Relaxed point defects in MnSb2SiO6 (P-1)

Each is one defect in a periodic cell, named by the atoms that it adds and removes. Nearby atoms may have rearranged, and its site needn't be the most stable one. Unless it was free, the lattice is the bulk crystal's, which may come from another functional.

One O vacancy (Mn16O95Sb32Si16), relaxed in r2SCAN+U:
159
Lattice="9.0894 -5.3613 0.1006 -18.1836 -0.0048 0.1436 2.6441 0.9078 -26.828" pbc="T T T"
O 9.436 -3.528 -25.382
O 2.758 0.582 -25.389
O 4.929 -3.487 -25.328
O 0.48 -3.437 -25.343
Sb 2.409 -2.861 -25.273
Sb 6.842 -2.865 -25.3
Sb -0.038 -0.122 -25.26
O -6.377 0.523 -25.268
O -1.929 0.511 -25.305
Sb -2.482 -3.054 -25.213
Sb -6.876 -2.891 -25.174
Sb -4.457 -0.072 -25.184
Sb -8.899 -0.003 -25.169
Sb -13.471 0.051 -25.17
O -10.854 0.445 -25.187
O 6.972 -2.627 -23.379
O -6.704 -2.652 -23.256
O -2.284 -2.717 -23.297
O 2.477 -2.619 -23.346
O 0.082 -0.072 -23.332
O -4.403 -0.039 -23.252
O -13.452 0.046 -23.217
O -8.847 0.024 -23.231
Mn 1.318 -1.32 -22.254
Mn -1.053 -4.003 -22.232
Mn 3.511 -3.987 -22.194
Mn 8.053 -3.986 -22.244
Mn -5.59 -3.99 -22.123
Mn -12.336 -1.295 -22.131
Mn -7.756 -1.291 -22.103
Mn -3.249 -1.321 -22.129
O 0.129 -2.656 -21.21
O 4.718 -2.651 -21.198
O 2.4 0.098 -21.201
O -8.911 -2.678 -21.079
O -4.438 -2.654 -21.07
O -11.205 0.1 -21.091
O -6.659 0.125 -21.06
O -2.147 0.127 -21.134
Sb 0.24 -2.556 -19.286
Sb 4.811 -2.529 -19.275
O 2.183 -2.013 -19.273
Sb 2.52 -0.055 -19.273
Sb -8.83 -2.547 -19.154
O -2.359 -1.99 -19.22
O -0.065 -0.599 -19.196
Sb -11.081 -0.036 -19.165
Sb -1.999 -0.039 -19.21
Sb -4.302 -2.533 -19.147
O -11.436 -1.988 -19.134
O -6.892 -1.991 -19.123
O -13.718 -0.584 -19.072
O -9.147 -0.591 -19.11
O -4.612 -0.575 -19.076
Sb -6.551 -0.03 -19.133
O 3.194 -0.784 -15.773
O 3.174 -3.464 -15.681
O 7.737 -3.447 -15.709
O 0.909 -2.103 -15.706
O -10.462 -0.772 -15.654
O -5.892 -0.786 -15.699
O -1.366 -0.769 -15.726
O -3.637 -4.785 -15.573
O 5.459 -4.782 -15.644
O -5.923 -3.467 -15.61
O -1.36 -3.449 -15.639
O -8.183 -2.096 -15.633
Si -0.615 -2.091 -15.164
Si 2.443 -2.101 -15.198
Si -5.164 -4.785 -15.051
Si -2.104 -4.77 -15.067
Si 3.932 -4.782 -15.121
Si 6.992 -4.767 -15.138
Si -9.707 -2.091 -15.092
Si -6.648 -2.102 -15.126
O -0.611 -2.04 -13.553
O 2.466 -2.048 -13.587
O -2.071 -4.717 -13.457
O 3.924 -4.732 -13.51
O 7.025 -4.715 -13.528
O -9.703 -2.04 -13.481
O -6.625 -2.05 -13.515
O -5.172 -4.735 -13.439
Si 2.47 -1.997 -11.976
Si 3.956 -4.68 -11.9
Si 7.016 -4.665 -11.917
Si -9.68 -1.988 -11.869
Si -6.621 -1.998 -11.904
Si -0.588 -1.987 -11.942
Si -5.138 -4.683 -11.829
Si -2.079 -4.668 -11.846
O -1.317 -0.624 -11.458
O 5.489 -4.661 -11.394
O -1.34 -3.304 -11.367
O 3.221 -3.318 -11.413
O -8.145 -1.985 -11.363
O 0.946 -1.987 -11.434
O -14.969 -0.644 -11.358
O -10.412 -0.626 -11.386
O -5.874 -0.641 -11.429
O -3.605 -4.664 -11.323
O -10.429 -3.307 -11.295
O -5.872 -3.321 -11.341
O 6.473 -3.497 -8.012
Sb -0.678 -4.038 -7.886
Sb 3.859 -4.035 -7.92
O -7.173 -3.492 -7.878
O -2.62 -3.5 -7.943
O 1.92 -3.487 -7.944
O -9.43 -2.085 -7.859
O -4.885 -2.089 -7.859
O -0.339 -2.081 -7.923
O 4.211 -2.083 -7.929
Sb -2.945 -1.544 -7.892
Sb 1.6 -1.531 -7.9
Sb -9.768 -4.042 -7.82
Sb -5.235 -4.041 -7.844
Sb -12.032 -1.545 -7.82
Sb -7.49 -1.535 -7.837
O -0.561 -4.172 -5.958
O 4.003 -4.189 -5.996
O -2.835 -1.41 -5.969
O 1.683 -1.395 -5.976
O -9.643 -4.177 -5.891
O -5.096 -4.188 -5.918
O -11.923 -1.409 -5.897
O -7.408 -1.399 -5.913
Mn 5.109 -2.761 -4.976
Mn -3.986 -2.762 -4.895
Mn 0.537 -2.759 -4.915
Mn -10.754 -0.073 -4.859
Mn -6.204 -0.075 -4.897
Mn -1.653 -0.079 -4.943
Mn -8.552 -2.759 -4.848
Mn -15.293 -0.079 -4.817
O 6.28 -4.034 -3.858
O -2.821 -4.031 -3.772
O 1.725 -4.03 -3.819
O -5.091 -1.42 -3.784
O -0.572 -1.423 -3.801
O -7.366 -4.025 -3.736
O -14.173 -1.425 -3.712
O -9.655 -1.423 -3.733
Sb 1.813 -4.016 -1.887
Sb 6.358 -4.015 -1.926
Sb -4.992 -1.177 -1.862
Sb -0.455 -1.179 -1.88
O -5.351 -4.6 -1.756
O -0.797 -4.578 -1.799
O 3.746 -4.584 -1.844
Sb -7.284 -4.04 -1.808
Sb -2.731 -4.013 -1.837
Sb -14.064 -1.191 -1.789
Sb -9.537 -1.171 -1.814
O -7.603 -0.605 -1.777
O -3.061 -0.598 -1.802
O -9.891 -4.585 -1.711
O -16.703 -0.625 -1.72
O -12.141 -0.602 -1.734
